Relaxed structures: P42/mnm TiO2(100) on I4/mcm KN3(101)

4 cells of TiO2(100) on 2 of KN3(101), with [011] along [1-1-1]; the film is strained by +2.4% and +0.1% in the plane and −1.0% along its normal. The learned potential PET-MAD placed the film on the substrate, for up to three pairs of terminations. DFT then relaxed up to 6 Å on each side of the interface, with the rest of the substrate held and the rest of the film rigid, and the same atoms of each slab alone.

The interface (16 K, 48 N, 64 O and 32 Ti atoms), relaxed in r2SCAN+rVV10:
160
Lattice="-2.1676 5.0578 0 -8.8378 -5.0578 0 0 0 51.2" pbc="T T F"
N -2.505 2.523 6.7
N -3.518 2.282 7.227
N -4.547 2.027 7.761
K -9.915 -0.816 8.179
K -4.247 -0.776 8.15
N -7.14 -0.116 8.734
N -1.5 -0.026 8.891
N -7.12 0.917 9.293
N -1.468 1.013 9.427
N -7.115 1.95 9.855
N -1.43 2.06 9.972
K -4.282 2.758 10.483
K -7.614 -2.155 10.632
N -3.925 -0.071 11.02
N -9.511 0.044 10.955
N -10.383 -0.391 11.614
N -4.837 -0.45 11.653
N -5.751 -0.83 12.289
N -2.415 4.234 12.271
K -7.587 1.374 12.806
K -2.084 1.374 12.806
N -8.17 -2.87 13.316
N -4.835 2.187 13.316
N -8.17 -1.869 13.944
N -4.835 3.188 13.944
N -8.17 -0.869 14.573
N -2.668 -0.868 14.573
K -10.922 -0.055 15.083
K -5.419 -0.055 15.083
N -5.083 -2.905 15.594
N -1.748 2.153 15.594
N -6.003 -3.299 16.222
N -2.668 1.759 16.222
N -6.923 -3.693 16.85
N -3.588 1.365 16.85
K -8.754 -1.485 17.36
K -3.251 -1.484 17.36
N -6.003 -0.671 17.871
N -2.668 4.387 17.871
N -6.003 0.33 18.499
N -0.5 0.33 18.499
N -9.338 -3.727 19.127
N -6.003 1.331 19.127
K -6.594 -2.914 19.675
K -3.244 2.148 19.672
N -2.897 -0.696 20.139
N -8.429 -0.702 20.163
N -9.292 -1.134 20.835
N -3.817 -1.085 20.764
N -4.734 -1.473 21.386
N -10.157 -1.565 21.505
K -1.033 0.657 21.845
K -6.556 0.754 21.892
N -3.785 1.582 22.529
N -7.218 -3.626 22.581
N -7.173 -2.534 23.035
N -3.792 2.634 23.067
N -7.13 -1.455 23.483
N -3.792 3.679 23.598
K -4.331 -0.665 24.257
K -9.725 -0.836 24.418
N -6.512 1.653 24.609
N -6.989 0.916 25.366
N -7.463 0.146 26.127
O -10.504 0.272 26.678
O -3.154 2.739 26.747
O -6.491 -2.369 26.753
O -4.759 0.172 26.772
Ti -6.209 -0.754 27.573
Ti -7.753 -3.333 27.723
Ti -4.398 1.736 27.712
Ti -2.79 4.267 27.761
O -7.908 -1.477 28.529
O -6.188 1.187 28.507
O -4.567 3.679 28.497
O -0.702 1.125 28.58
O -8.883 1.029 29.023
O -1.723 3.607 29.047
O -5.095 -1.429 29.05
O -3.391 1.092 29.062
Ti -3.475 -0.762 29.899
Ti -7.225 1.821 29.883
Ti -8.867 -0.761 29.967
Ti -1.719 1.74 29.984
O -7.381 0.086 30.807
O -1.902 0.067 30.833
O -5.728 2.62 30.815
O -9.067 -2.441 30.854
O -6.321 -2.444 31.302
O -10.144 0.086 31.299
O -4.645 0.091 31.306
O -2.979 2.611 31.314
Ti -7.905 -3.34 32.209
Ti -6.238 -0.811 32.209
Ti -4.57 1.718 32.209
Ti -2.903 4.247 32.209
O -7.764 -1.466 33.115
O -6.096 1.063 33.115
O -0.593 1.063 33.115
O -4.429 3.591 33.115
O -5.012 -1.466 33.583
O -8.848 1.063 33.583
O -3.345 1.063 33.583
O -1.677 3.592 33.583
Ti -8.988 -0.812 34.477
Ti -3.485 -0.812 34.477
Ti -7.321 1.717 34.477
Ti -1.818 1.717 34.477
O -9.031 -2.457 35.384
O -7.363 0.072 35.384
O -1.861 0.072 35.384
O -5.696 2.601 35.384
O -6.281 -2.458 35.857
O -10.116 0.071 35.857
O -4.614 0.071 35.857
O -2.946 2.6 35.857
Ti -7.905 -3.34 36.751
Ti -6.238 -0.811 36.751
Ti -4.57 1.718 36.751
Ti -2.903 4.247 36.751
O -7.764 -1.466 37.657
O -6.096 1.063 37.657
O -0.593 1.063 37.657
O -4.429 3.591 37.657
O -5.012 -1.466 38.125
O -8.848 1.063 38.125
O -3.345 1.063 38.125
O -1.677 3.592 38.125
Ti -8.988 -0.812 39.019
Ti -3.485 -0.812 39.019
Ti -7.321 1.717 39.019
Ti -1.818 1.717 39.019
O -9.067 -2.428 39.929
O -7.399 0.101 39.929
O -1.897 0.101 39.929
O -5.732 2.63 39.929
O -6.31 -2.435 40.416
O -10.145 0.094 40.416
O -4.643 0.094 40.416
O -2.975 2.623 40.416
Ti -7.811 -3.287 41.302
Ti -6.143 -0.759 41.302
Ti -4.475 1.77 41.302
Ti -2.808 4.299 41.302
O -7.828 -1.428 42.185
O -6.161 1.101 42.185
O -0.658 1.101 42.185
O -4.493 3.63 42.185
O -6.838 -3.893 42.738
O -5.171 -1.364 42.738
O -3.503 1.165 42.738
O -1.836 3.694 42.738
Ti -8.833 -0.764 43.536
Ti -3.33 -0.764 43.536
Ti -7.165 1.765 43.536
Ti -1.662 1.765 43.536
O -9.263 -2.293 44.483
O -7.596 0.236 44.483
O -2.093 0.236 44.483
O -5.928 2.765 44.483

The strained slab of P42/mnm TiO2(100) alone (64 O and 32 Ti atoms), relaxed in r2SCAN+rVV10:
96
Lattice="-2.1676 5.0578 0 -8.8378 -5.0578 0 0 0 32" pbc="T T F"
O -6.506 -2.289 7.136
O -10.342 0.24 7.136
O -4.839 0.239 7.136
O -3.171 2.768 7.136
Ti -7.746 -3.287 8.081
Ti -6.078 -0.759 8.081
Ti -4.41 1.77 8.081
Ti -2.743 4.299 8.081
O -7.903 -1.367 8.892
O -2.4 -1.367 8.892
O -6.235 1.161 8.892
O -0.732 1.161 8.892
O -5.068 -1.425 9.436
O -8.903 1.104 9.436
O -3.401 1.104 9.436
O -1.733 3.633 9.436
Ti -8.884 -0.734 10.314
Ti -3.381 -0.734 10.314
Ti -7.217 1.794 10.313
Ti -1.714 1.795 10.313
O -9.052 -2.428 11.204
O -7.384 0.101 11.204
O -1.882 0.101 11.204
O -5.717 2.63 11.204
O -6.306 -2.427 11.689
O -10.142 0.102 11.689
O -4.639 0.101 11.689
O -2.971 2.631 11.689
Ti -7.894 -3.327 12.592
Ti -6.227 -0.798 12.592
Ti -4.559 1.731 12.592
Ti -2.892 4.26 12.592
O -7.753 -1.453 13.498
O -6.085 1.076 13.498
O -0.582 1.076 13.498
O -4.418 3.605 13.498
O -5.001 -1.453 13.966
O -8.836 1.076 13.966
O -3.334 1.076 13.966
O -1.666 3.605 13.966
Ti -8.977 -0.799 14.859
Ti -3.474 -0.799 14.859
Ti -7.31 1.73 14.859
Ti -1.807 1.73 14.859
O -9.02 -2.444 15.767
O -7.352 0.085 15.767
O -1.85 0.085 15.767
O -5.685 2.614 15.767
O -6.27 -2.445 16.24
O -10.105 0.084 16.24
O -4.603 0.084 16.24
O -2.935 2.613 16.24
Ti -7.894 -3.327 17.134
Ti -6.227 -0.798 17.134
Ti -4.559 1.731 17.134
Ti -2.892 4.26 17.134
O -7.753 -1.453 18.04
O -6.085 1.076 18.04
O -0.582 1.076 18.04
O -4.418 3.605 18.04
O -5.001 -1.453 18.508
O -8.836 1.076 18.508
O -3.334 1.076 18.508
O -1.666 3.605 18.508
Ti -8.977 -0.799 19.402
Ti -3.474 -0.799 19.402
Ti -7.31 1.73 19.402
Ti -1.807 1.73 19.402
O -9.056 -2.415 20.312
O -7.389 0.114 20.312
O -1.886 0.114 20.312
O -5.721 2.643 20.312
O -6.299 -2.422 20.799
O -10.134 0.107 20.799
O -4.632 0.107 20.799
O -2.964 2.636 20.799
Ti -7.8 -3.274 21.685
Ti -6.132 -0.745 21.685
Ti -4.464 1.784 21.685
Ti -2.797 4.312 21.685
O -7.817 -1.415 22.568
O -6.15 1.114 22.568
O -0.647 1.114 22.568
O -4.482 3.643 22.568
O -6.827 -3.88 23.12
O -5.16 -1.351 23.12
O -3.492 1.178 23.12
O -1.825 3.707 23.12
Ti -8.822 -0.751 23.918
Ti -3.319 -0.751 23.918
Ti -7.154 1.778 23.918
Ti -1.651 1.778 23.918
O -9.252 -2.28 24.866
O -7.585 0.249 24.866
O -2.082 0.249 24.866
O -5.917 2.778 24.866
